Relaxed structures: amorphous Al56Zr17La16Ti11 oxide

A learned potential made each cell by melting and quenching, and DFT then relaxed it at 0 K.

A cell of the glass, with its volume free (Al22La6O64Ti4Zr7), relaxed in r2SCAN+rVV10:
103
Lattice="10.5859 0 0 0 10.5859 0 0 0 10.5859" pbc="T T T"
O 4.671 2.79 0.123
O 3.535 0.196 0.219
O 7.299 7.649 0.234
O 4.613 8.323 0.183
O 9.588 4.608 0.252
Al 8.457 6.168 0.268
La 0.798 0.582 0.423
O 2.356 7.012 0.366
O 9.962 7.154 0.759
O 8.167 2.359 1.003
O 6.304 9.893 1.103
O 8.971 10.032 1.335
O 0.836 8.956 1.442
Al 3.739 7.392 1.511
Al 6.213 5.248 1.637
Al 4.559 10.223 1.571
La 1.35 5.098 1.725
Al 4.332 2.68 1.867
Ti 9.043 3.572 1.922
Al 6.58 8.219 1.906
O 7.939 5.327 2.042
O 5.454 6.782 1.996
Al 9.719 8.519 1.985
O 0.137 2.865 2.112
O 2.688 3.145 2.253
O 3.477 8.993 2.265
O 5.586 3.843 2.521
O 4.818 1.113 2.568
O 1.432 0.558 2.705
O 8.153 7.848 2.688
La 7.346 0.69 2.76
O 2.995 6.376 2.763
Al 1.478 2.228 3.264
O 6.026 9.171 3.36
Zr 1.826 9.29 3.461
O 8.194 2.916 3.608
O 10.196 5.38 3.566
O 10.286 8.566 3.706
Al 6.586 3.612 4.006
Zr 8.565 6.429 4.083
Al 3.197 6.431 4.485
O 8.835 0.376 4.574
O 2.65 1.875 4.63
O 6.946 5.216 4.61
O 3.486 9.689 4.733
O 0.194 2.589 4.762
O 5.892 2.294 4.918
Al 5.718 8.544 4.934
O 1.898 7.521 4.988
Al 9.943 9.657 5.023
O 2.827 4.838 5.052
O 4.691 7.068 5.239
O 0.993 10.281 5.213
Zr 4.312 0.849 5.294
Ti 9.133 1.975 5.472
O 7.156 7.602 5.507
La 0.588 5.03 5.87
Al 6.026 6.042 5.96
O 5.631 9.918 6.001
Ti 1.443 1.486 6.074
O 9.317 6.384 6.058
O 5.17 4.452 6.311
O 8 3.054 6.405
O 9.655 9.059 6.61
Al 3.423 4.313 6.696
Al 6.178 2.999 6.752
O 1.931 3.139 6.82
O 2.821 0.643 6.873
O 10.258 1.226 6.883
La 2.425 8.776 6.859
O 7.862 0.422 7.221
O 5.17 1.563 7.192
O 2.441 5.531 7.532
Zr 8.385 7.506 7.514
O 6.471 6.391 7.658
Ti 6.192 10.495 7.747
Al 9.441 10.408 7.836
O 10.533 4.011 8.195
O 3.736 3.482 8.399
O 6.395 3.45 8.477
O 6.689 8.802 8.498
O 4.308 10.138 8.493
Al 1.739 3.515 8.613
O 3.626 7.695 8.582
O 9.173 8.899 8.933
O 8.819 6.13 9.024
O 0.802 6.895 8.975
Zr 3.904 1.482 9.116
La 8.469 2.825 9.092
Al 2.601 6.221 9.204
Al 10.478 5.38 9.327
O 6.593 0.736 9.445
O 1.911 1.891 9.35
Zr 5.67 7.064 9.425
O 9.438 0.7 9.452
O 1.657 9.347 9.528
Al 5.151 4.095 9.554
Al 3.455 9.193 9.721
O 4.245 5.603 9.772
O 1.605 4.715 9.955
Zr 7.827 9.871 10.168
Al 0.865 7.961 10.448
O 6.524 5.174 10.478

A cell of the glass, with its volume free (Al21La7O62Ti4Zr6), relaxed in r2SCAN+rVV10:
100
Lattice="10.7872 0 0 0 10.7872 0 0 0 10.7872" pbc="T T T"
Al 0.586 2.96 0.054
O 5.453 4.576 0.192
Al 2.457 10.678 0.196
Zr 10.064 0.368 0.405
O 9.553 2.505 0.388
O 3.178 6.179 0.354
O 0.148 4.617 0.713
O 0.947 7.166 0.78
O 9.287 9.355 0.787
O 5.27 7.635 0.883
Al 2.663 7.806 0.942
O 1.165 1.51 0.998
Al 9.367 5.397 1.004
O 8.058 4.354 1.524
O 6.358 9.938 1.459
Al 6.3 4.123 1.633
O 3.286 0.243 1.737
Ti 5.139 1.056 1.741
O 6.615 2.343 1.692
Al 8.414 2.544 1.768
O 4.028 2.624 1.938
Al 8.095 9.813 2.048
O 8.825 0.7 2.093
Al 6.031 8.354 2.239
Al 2.364 1.783 2.359
O 7.728 8.03 2.411
O 9.838 6.221 2.497
Al 0.713 7.308 2.608
O 2.277 8.33 2.551
O 1.775 3.426 2.775
O 5.611 5.029 2.987
Zr 3.446 4.471 3.235
O 9.091 2.697 3.384
O 1.584 5.928 3.44
O 5.27 0.467 3.524
Al 8.938 7.392 3.451
O 10.408 8.357 3.625
O 5.335 8.216 3.789
O 1.978 0.941 3.859
O 7.825 10.234 3.878
Al 8.815 1.061 4.021
La 10.644 4.231 3.959
La 3.284 9.755 4.177
O 3.791 6.142 4.493
Zr 5.747 6.378 4.65
O 3.741 3.412 4.798
O 10.179 0.441 4.886
O 8.088 6.819 4.879
Ti 6.47 0.102 4.95
O 7.352 1.727 5.114
Al 1.986 6.432 5.118
Al 0.917 1.283 5.196
O 0.043 6.221 5.595
O 2.134 8.113 5.616
O 0.587 2.906 5.669
La 10.682 9.073 5.945
O 5.03 10.063 5.857
O 8.781 4.355 6.012
O 5.824 4.902 6.077
Al 9.138 6.055 6.112
O 1.513 0.14 6.398
O 2.435 5.362 6.459
Zr 7.196 3.227 6.649
Ti 3.91 3.852 6.601
O 7.394 10.213 6.604
O 5.667 7.359 6.662
Ti 5.883 9.155 7.24
O 5.331 2.69 7.318
O 2.746 2.844 7.513
La 0.792 4.148 7.659
O 9.119 6.705 7.742
O 8.154 1.86 7.84
Al 5.73 5.869 7.809
La 2.949 7.359 7.97
O 9.853 10.131 8.013
O 1.266 8.889 8.139
O 4.224 5.005 8.209
Al 8.182 10.777 8.197
O 7.07 4.842 8.303
O 4.471 9.41 8.345
Zr 1.188 0.143 8.374
Al 8.564 5.466 8.906
O 6.954 9.544 8.913
O 9.517 4.007 8.969
O 1.146 6.231 9.084
O 0.141 1.828 9.248
O 5.362 7.031 9.213
Al 9.152 2.306 9.287
O 2.727 0.791 9.492
La 4.151 2.764 9.495
La 10.303 8.081 9.636
O 8.561 0.667 9.88
O 1.989 3.811 10.109
Zr 5.379 9.404 10.217
O 8.834 6.307 10.418
O 0.836 10.062 10.466
O 5.128 0.631 10.656
Al 1.515 5.512 10.669
Al 4.917 6.191 10.68
O 3.273 9.065 10.688

A cell of the glass, with its volume free (Al22La6O64Ti4Zr7), relaxed in r2SCAN+rVV10:
103
Lattice="10.6078 0 0 0 10.6078 0 0 0 10.6078" pbc="T T T"
Ti 6.975 6.636 0.064
O 3.656 10.372 0.138
O 1.663 1.601 0.194
O 7.673 8.337 0.238
O 7.665 2.854 0.263
Ti 3.954 4.12 0.612
Al 3.499 1.411 0.777
O 0.71 3.871 0.867
Zr 9.174 4.163 0.914
O 5.39 5.616 0.903
O 6.816 0.384 1.115
Al 6.19 2.133 1.067
Zr 3.938 7.316 1.215
O 2.855 5.558 1.333
Zr 8.505 9.692 1.488
O 7.729 5.87 1.598
O 10.438 9.773 1.625
Al 1.014 2.232 1.84
O 3.07 3.003 1.784
O 10.437 5.858 2.045
O 4.78 1.201 2.088
O 9.803 2.095 2.078
O 5.855 3.482 2.208
Al 1.392 4.994 2.199
O 5.598 8.6 2.398
O 2.921 8.421 2.557
Al 5.68 10.41 2.636
O 1.754 0.802 2.657
Ti 6.343 5.108 2.682
O 8.655 8.209 2.872
O 8.405 4.167 3.015
O 0.993 3.438 3.259
O 4.723 6.203 3.265
O 7.282 10.26 3.501
Zr 9.263 6.206 3.588
La 0.88 9.433 3.705
O 2.046 5.621 3.847
Al 7.121 8.367 3.844
Al 4.121 8.615 3.916
La 3.347 1.622 4.03
Zr 9.585 2.697 4.002
O 7.222 6.505 4.09
O 4.528 10.315 4.071
Al 3.732 5.106 4.284
O 5.787 4.58 4.665
O 9.686 0.563 4.854
O 7.696 2.2 4.898
Al 1.275 4.259 4.883
O 10.039 4.744 4.853
O 5.583 8.216 4.937
O 3.071 3.651 5.048
O 10.4 7.509 4.95
Al 7.905 0.349 5.059
Al 5.693 6.407 5.148
O 2.798 8.361 5.163
O 7.959 8.701 5.49
O 1.915 0.209 5.593
O 0.463 2.685 5.625
Al 6.749 3.481 5.673
O 3.989 6.062 5.768
Al 2.35 6.816 5.995
O 6.591 0.044 6.23
Al 9.439 8.132 6.271
O 1.56 5.244 6.425
O 5.439 2.761 6.571
Al 6.445 8.814 6.608
Zr 0.348 0.922 6.823
O 7.777 4.384 6.794
O 6.34 6.817 6.78
Zr 2.976 9.672 7
O 9.856 9.606 7.159
Al 5.786 1.216 7.252
La 10.173 4.181 7.348
La 3.418 3.791 7.497
O 9.149 6.751 7.511
O 2.073 7.76 7.51
O 9.247 1.786 7.639
Al 7.56 5.893 7.606
O 4.822 8.617 7.619
O 4.236 0.551 7.664
O 1.321 2.655 8.076
O 7.382 8.921 8.191
O 1.548 10.462 8.159
Al 5.151 7 8.402
O 3.766 5.931 8.505
O 6.779 1.358 8.708
Al 8.983 9.398 8.719
Al 2.237 6.701 8.943
O 0.765 5.739 9.043
O 6.502 5.893 8.993
Al 9.947 6.705 9.225
Ti 8.469 1.805 9.331
O 10.13 8.361 9.573
O 9.88 3.138 9.711
La 5.668 9.975 9.715
O 2.809 3.89 9.842
O 8.995 0.132 9.914
Al 1.163 3.063 9.851
O 8.762 5.697 10.01
O 5.258 7.683 10.144
O 2.529 7.697 10.358
O 4.816 2.45 10.532
La 1.365 9.774 10.463

A cell of the glass, with its volume free (Al22La6O64Ti5Zr6), relaxed in r2SCAN+rVV10:
103
Lattice="10.897 0 0 0 10.897 0 0 0 10.897" pbc="T T T"
O 9.093 5.943 0.124
O 8.946 9.524 0.098
Al 5.687 6.02 0.171
O 0.839 4.857 0.254
Al 5.559 9.193 0.327
Al 7.739 10.775 0.304
Zr 7.722 3.574 0.383
O 0.782 9.851 0.4
Ti 1.638 3.329 0.573
O 5.729 2.848 0.7
O 8.078 1.508 0.796
O 2.877 0.957 1.046
Zr 2.664 9.84 1.197
Al 10.147 9.609 1.381
O 6.731 5.107 1.511
O 6.586 10.085 1.512
O 4.452 5.79 1.568
O 2.105 7.716 1.699
O 3.16 3.416 1.825
O 8.973 3.625 1.94
O 4.607 8.654 1.899
O 0.787 2.711 2.13
O 10.237 8.024 2.093
Al 3.676 7.163 2.233
O 9.894 0.203 2.283
Zr 5.07 3.872 2.291
La 8.632 6.162 2.6
Ti 8.952 1.74 2.67
Al 0.728 7.145 2.686
Zr 2.52 1.789 2.999
Al 5.986 9.194 2.98
O 0.235 5.479 3.125
O 2.393 10.517 3.171
O 6.747 2.882 3.368
Al 0.282 3.741 3.607
O 6.948 7.942 3.695
O 4.346 2.108 3.787
O 8 0.755 4.048
O 3.577 7.209 3.951
O 9.951 2.49 4.073
O 1.106 7.994 4.225
O 5.373 10.232 4.212
O 5.109 4.776 4.318
O 1.745 3.1 4.472
Zr 6.11 1.099 4.586
Al 6.639 3.995 4.732
O 9.33 7.362 4.65
O 7.827 5.225 4.803
Ti 2.226 9.924 4.948
Al 4.561 6.271 5.024
Al 2.157 7.164 5.416
O 0.487 10.148 5.428
Ti 10.451 8.37 5.524
O 2.892 0.481 5.79
Zr 7.494 7.911 5.775
La 9.67 0.834 5.861
O 6.054 2.784 5.904
O 3.082 5.763 5.879
La 3.53 3.382 6.025
O 10.254 4.518 5.966
O 5.626 7.076 6.107
O 2.918 8.657 6.116
O 9.008 9.39 6.124
Al 8.682 5.149 6.35
O 0.658 7.193 6.535
O 6.786 0.585 6.711
O 8.487 6.722 7.103
Al 7.134 2.302 7.347
Al 0.321 4.216 7.323
O 7.52 4.191 7.294
Al 3.074 0.058 7.509
O 8.791 1.91 7.679
O 0.353 2.474 7.716
O 6.844 8.719 7.729
O 2.032 4.213 7.789
O 4.614 4.707 7.813
O 4.6 10.268 7.961
Al 6.351 10.36 8.019
O 3.171 1.693 8.139
La 4.374 7.801 8.056
Al 0.706 6.921 8.267
O 1.81 10.157 8.447
Al 6.182 4.353 8.464
O 10.672 5.414 8.594
O 2.349 6.676 8.653
O 6.185 2.582 8.813
Al 1.883 2.683 8.774
Al 10.043 2.025 8.999
Al 3.266 5.124 8.992
O 10.657 8.202 8.998
O 10.086 0.254 9.079
La 8.318 7.529 9.441
Ti 0.353 9.898 9.441
O 6.568 10.558 9.842
O 9.346 3.4 9.922
O 6.796 5.118 9.89
O 4.399 6.2 9.876
O 3.017 3.569 9.991
O 0.824 2.223 10.137
La 4.568 1.447 10.178
Al 10.239 4.903 10.262
O 4.029 9.798 10.612
O 6.341 7.696 10.818

A cell of the glass, with its volume free (Al22La6O64Ti4Zr7), relaxed in r2SCAN+rVV10:
103
Lattice="10.8071 0 0 0 10.8071 0 0 0 10.8071" pbc="T T T"
La 0.039 1.923 0.001
Ti 5.107 9.545 0.034
O 6.652 10.531 0.27
O 9.455 6.288 0.631
O 3.146 1.817 0.803
O 3.386 4.563 0.849
Al 2.666 8.476 1.243
O 7.26 4.601 1.388
La 5.276 6.146 1.365
O 5.663 8.47 1.412
O 9.193 9.255 1.392
O 0.954 0.206 1.49
La 7.117 1.96 1.477
O 0.964 8.326 1.521
O 3.552 9.961 1.492
Al 8.964 7.522 1.754
Al 2.614 0.554 1.911
O 1.083 3.216 1.925
Al 0.023 9.665 2.076
O 3.207 7.227 2.349
O 9.525 1.696 2.389
La 0.96 6.014 2.425
Zr 3.227 3.291 2.477
O 7.47 7.046 2.474
O 5.148 2.465 2.612
O 9.723 4.567 2.873
Al 10.549 2.998 3.026
Ti 7.966 4.857 3.054
O 7.463 10.69 3.067
O 9.87 7.333 3.245
Zr 6.419 8.943 3.278
O 2.949 1.355 3.479
Al 9.044 0.44 3.563
O 7.475 3.211 3.588
O 4.824 4.624 3.747
O 5.345 7.181 3.82
O 10.462 10.171 3.763
O 2.156 4.436 3.945
O 4.805 9.821 4.12
Al 5.797 3.017 4.186
Zr 3.394 8.119 4.206
O 1.558 7.287 4.396
Al 8.762 7.107 4.596
O 0.056 2.965 4.731
O 7.512 5.785 4.722
O 2.377 9.922 4.652
Al 3.783 0.405 4.86
O 7.727 8.502 4.923
O 8.839 1.159 5.101
Ti 5.402 5.738 5.11
Al 0.725 10.106 5.245
O 5.329 1.609 5.304
Ti 1.527 4.03 5.64
O 6.267 3.913 5.696
O 9.822 6.398 5.816
O 4.106 7.182 5.825
Al 0.615 7.103 5.863
Al 10.107 2.045 6.106
O 2.892 3.018 6.211
O 0.333 8.767 6.311
O 0.426 0.656 6.376
Zr 7.284 0.882 6.44
O 1.655 5.775 6.522
Al 7.269 8.76 6.61
O 3.383 0.364 6.739
O 4.462 5.103 6.716
O 5.843 9.802 6.681
La 8.304 4.829 7.049
O 8.636 2.391 7.148
O 0.424 3.192 7.066
Zr 4.948 3.151 7.116
O 8.317 10.091 7.119
Al 3.274 6.33 7.202
O 7.205 7.234 7.442
Zr 1.858 1.944 7.87
O 2.979 8.084 7.891
Zr 4.228 9.731 7.866
O 6.278 1.588 8
O 6.403 4.095 8.311
La 10.356 9.799 8.353
O 3.716 2.531 8.691
O 2.996 5.754 8.91
O 1.108 0.59 9.087
O 9.25 5.491 9.112
Al 6.935 2.721 9.246
Al 7.033 7.542 9.176
O 0.515 7.742 9.158
O 5.611 8.652 9.292
Al 2.243 7.326 9.398
O 1.458 3.27 9.536
O 4.165 10.798 9.647
O 8.391 8.535 9.692
Al 10.467 6.425 9.962
O 9.264 0.359 10.145
Al 4.161 1.709 10.178
Al 2.357 4.637 10.155
O 8.288 3.245 10.283
O 6.793 6.212 10.263
O 5.74 2.346 10.496
O 3.341 8.046 10.545
Al 8.156 5.08 10.587
O 1.193 5.871 10.703
Al 8.284 9.902 10.763

A cell of the glass, with its volume free (Al20La6O61Ti5Zr6), relaxed in r2SCAN+rVV10:
98
Lattice="10.64 0 0 0 10.64 0 0 0 10.64" pbc="T T T"
Ti 2.163 7.954 0.029
O 4.959 10.393 0.301
O 0.839 2.949 0.463
Al 4.725 3.591 0.705
O 3.005 4.37 0.705
O 8.158 6.615 0.786
La 8.061 4.065 0.879
O 1.292 6.518 0.907
O 6.082 2.281 1.078
Al 0.48 10.618 1.124
O 3.615 8.156 1.163
O 1.076 8.992 1.517
Al 5.356 9.09 1.493
O 1.987 0.749 1.733
Zr 2.157 2.876 2.113
O 9.841 0.299 2.216
Al 7.269 6.818 2.312
O 6.978 10.178 2.318
Al 6.675 1.278 2.437
O 4.314 3.557 2.455
La 3.702 6.024 2.496
O 5.755 7.665 2.644
O 8.127 2.32 2.706
O 6.928 5.142 2.67
La 10.6 6.958 2.77
O 1.696 4.726 2.988
Zr 2.514 9.735 2.994
O 8.487 7.852 3.089
O 4.48 9.663 3.101
O 0.424 2.504 3.364
Ti 9.542 1.479 3.532
O 9.66 4.887 3.468
Al 7.921 9.403 3.635
O 2.285 7.691 3.788
O 5.813 1.466 3.954
O 2.924 2.196 3.954
Al 4.584 2.686 3.971
Al 0.519 4.234 4.216
Al 5.171 8.553 4.407
O 9.105 10.398 4.503
O 1.798 10.526 4.613
La 7.729 4.266 4.731
O 6.797 9.072 4.987
O 5.334 3.762 5.105
O 3.311 5.438 5.107
Al 1.803 1.678 5.243
O 0.58 6.058 5.17
O 5.401 6.892 5.198
O 9.027 2.403 5.253
Al 2.196 6.753 5.307
O 1.009 3.349 5.685
O 4.326 9.399 5.772
O 8.582 6.999 5.909
Ti 4.828 5.188 6.12
Al 9.731 10.482 6.133
La 5.925 0.315 6.321
O 0.372 1.064 6.271
O 3.215 1.502 6.437
Al 10 6.153 6.416
Al 10.182 2.751 6.599
O 6.704 5.249 6.663
Zr 6.798 7.427 6.701
O 2.41 7.476 6.849
O 9.497 4.491 6.929
O 10.489 9.19 7.041
O 8.308 0.257 7.087
La 2.319 9.897 7.111
O 4.726 3.97 7.778
O 4.986 6.473 7.813
O 6.346 9.013 7.934
O 10.245 6.56 8.12
Zr 3.47 2.364 8.235
Al 3.461 7.185 8.21
O 9.896 2.147 8.336
O 4.948 0.638 8.506
Al 10.343 8.261 8.519
Al 8.996 5.154 8.588
O 1.78 3.525 8.687
Ti 6.115 4.949 8.713
O 7.587 6.475 8.704
O 2.054 0.967 8.889
Zr 8.769 0.291 9.014
O 7.622 3.992 8.989
O 3.669 8.716 9.012
Al 5.252 9.43 9.342
O 2.559 6.38 9.449
O 1.098 8.754 9.42
O 8.909 8.818 9.438
Ti 0.717 2.015 9.466
O 7.258 1.007 9.837
O 4.225 2.432 10.138
O 9.926 4.797 10.06
Al 7.691 7.646 10.064
O 10.444 0.515 10.247
Al 5.54 1.236 10.244
Zr 1.348 4.909 10.199
O 5.685 4.851 10.536
O 6.191 8.365 10.57
